Relaxed structures: R-3c Ga2O3(01-12) on R-3c RhF3(01-12)

1 cell of Ga2O3(01-12) on 1 of RhF3(01-12), with [2-1-10] along [2-1-10]; the film is strained by −0.2% and −3.0% in the plane and +2.1% along its normal. The learned potential PET-MAD placed the film on the substrate, for up to three pairs of terminations. DFT then relaxed up to 6 Å on each side of the interface, with the rest of the substrate held and the rest of the film rigid, and the same atoms of each slab alone.

The interface (42 F, 20 Ga, 30 O and 14 Rh atoms), relaxed in r2SCAN+rVV10:
106
Lattice="4.8371 0 0 0 5.3081 0 0 0 56" pbc="T T F"
F 3.963 2.93 6.527
F 0.718 1.021 7.556
F 1.485 3.679 7.567
Rh 2.314 0.04 8.222
Rh 4.74 2.705 8.219
F 3.14 1.742 8.841
F 3.956 4.407 8.828
F 0.8 2.485 10.025
F 1.562 5.141 10.026
F 4.045 0.551 11.19
F 3.219 3.203 11.194
Rh 0.004 2.254 11.807
Rh 2.422 4.909 11.801
F 1.627 1.304 12.421
F 0.791 3.958 12.421
F 4.001 2.025 13.586
F 3.254 4.679 13.586
F 0.791 0.093 14.752
F 1.627 2.747 14.752
Rh 0 1.8 15.368
Rh 2.419 4.454 15.368
F 3.21 0.854 15.983
F 4.046 3.508 15.983
F 0.836 1.575 17.149
F 1.583 4.229 17.149
F 3.21 2.296 18.315
F 4.046 4.951 18.315
Rh 0 1.35 18.93
Rh 2.419 4.004 18.93
F 1.627 0.404 19.545
F 0.791 3.058 19.545
F 4.001 1.125 20.711
F 3.254 3.779 20.711
F 1.627 1.846 21.877
F 0.791 4.5 21.877
Rh 0 0.9 22.492
Rh 2.419 3.554 22.492
F 4.046 2.608 23.108
F 3.21 5.262 23.108
F 0.836 0.675 24.274
F 1.583 3.329 24.274
F 3.21 1.396 25.439
F 4.046 4.05 25.439
Rh 4.834 0.451 26.037
Rh 2.413 3.1 26.069
F 0.786 2.151 26.672
F 1.609 4.804 26.68
F 4 0.242 27.797
F 3.198 2.856 27.881
F 0.89 3.577 29.045
F 1.741 0.981 29.084
Rh 0.091 0.006 29.514
Rh 2.524 2.682 29.785
F 3.306 4.421 30.147
F 4.184 1.708 30.347
F 0.901 5.083 31.218
O 2.288 2.629 31.877
O 3.185 5.202 32.568
Ga 3.738 1.664 32.703
Ga 1.575 4.29 32.738
O 0.031 3.111 33.397
O 0.542 0.514 33.572
Ga 3.915 4.66 34.246
Ga 1.33 1.958 34.419
O 2.182 3.821 34.633
O 3.082 1.328 34.664
O 0.629 2.188 36.141
O 4.549 4.824 36.066
Ga 3.775 1.395 36.425
Ga 1.413 4.052 36.403
O 2.33 0.227 37.207
O 2.85 2.883 37.233
Ga 1.39 1.708 38.016
Ga 3.789 4.362 38.015
O 4.533 0.928 38.349
O 0.645 3.584 38.347
O 2.113 1.856 39.797
O 3.067 4.515 39.794
Ga 3.809 1.082 40.128
Ga 1.371 3.735 40.127
O 4.748 2.56 40.927
O 0.434 5.215 40.925
Ga 1.371 1.385 41.722
Ga 3.809 4.039 41.722
O 3.064 0.607 42.053
O 2.114 3.259 42.055
O 0.648 1.538 43.5
O 4.531 4.187 43.503
Ga 3.79 0.758 43.833
Ga 1.39 3.413 43.834
O 2.853 2.237 44.631
O 2.329 4.891 44.633
Ga 1.391 1.066 45.419
Ga 3.791 3.719 45.419
O 4.543 0.278 45.781
O 0.64 2.933 45.781
O 2.134 1.196 47.165
O 3.048 3.85 47.165
Ga 3.845 0.429 47.578
Ga 1.338 3.082 47.578
O 4.735 1.925 48.407
O 0.45 4.577 48.408
Ga 1.532 0.767 49.012
Ga 3.652 3.421 49.013
O 2.094 2.527 49.439
O 3.091 5.183 49.438

The strained slab of R-3c Ga2O3(01-12) alone (20 Ga and 30 O atoms), relaxed in r2SCAN+rVV10:
50
Lattice="4.8371 0 0 0 5.3081 0 0 0 30.24" pbc="T T F"
O 2.093 2.591 6.629
O 3.077 5.245 6.629
Ga 3.649 1.697 7.042
Ga 1.521 4.351 7.042
O 0.442 0.545 7.645
O 4.729 3.199 7.645
Ga 1.336 2.04 8.473
Ga 3.834 4.694 8.473
O 3.045 1.277 8.893
O 2.126 3.931 8.893
O 0.635 2.187 10.267
O 4.535 4.84 10.266
Ga 3.787 1.401 10.635
Ga 1.383 4.055 10.635
O 2.321 0.227 11.428
O 2.848 2.88 11.429
Ga 1.385 1.708 12.206
Ga 3.785 4.362 12.205
O 4.528 0.928 12.538
O 0.641 3.584 12.536
O 2.108 1.856 13.986
O 3.062 4.515 13.983
Ga 3.804 1.082 14.317
Ga 1.367 3.735 14.316
O 4.743 2.559 15.116
O 0.43 5.214 15.114
Ga 1.366 1.385 15.911
Ga 3.804 4.039 15.912
O 3.059 0.606 16.242
O 2.11 3.259 16.244
O 0.643 1.538 17.689
O 4.527 4.187 17.692
Ga 3.785 0.758 18.022
Ga 1.386 3.413 18.023
O 2.848 2.237 18.82
O 2.325 4.89 18.822
Ga 1.386 1.066 19.608
Ga 3.786 3.719 19.608
O 4.538 0.278 19.97
O 0.636 2.933 19.971
O 2.13 1.196 21.354
O 3.044 3.85 21.354
Ga 3.84 0.429 21.767
Ga 1.334 3.082 21.767
O 4.73 1.925 22.596
O 0.446 4.577 22.598
Ga 1.527 0.767 23.202
Ga 3.647 3.421 23.202
O 2.089 2.527 23.628
O 3.086 5.183 23.627
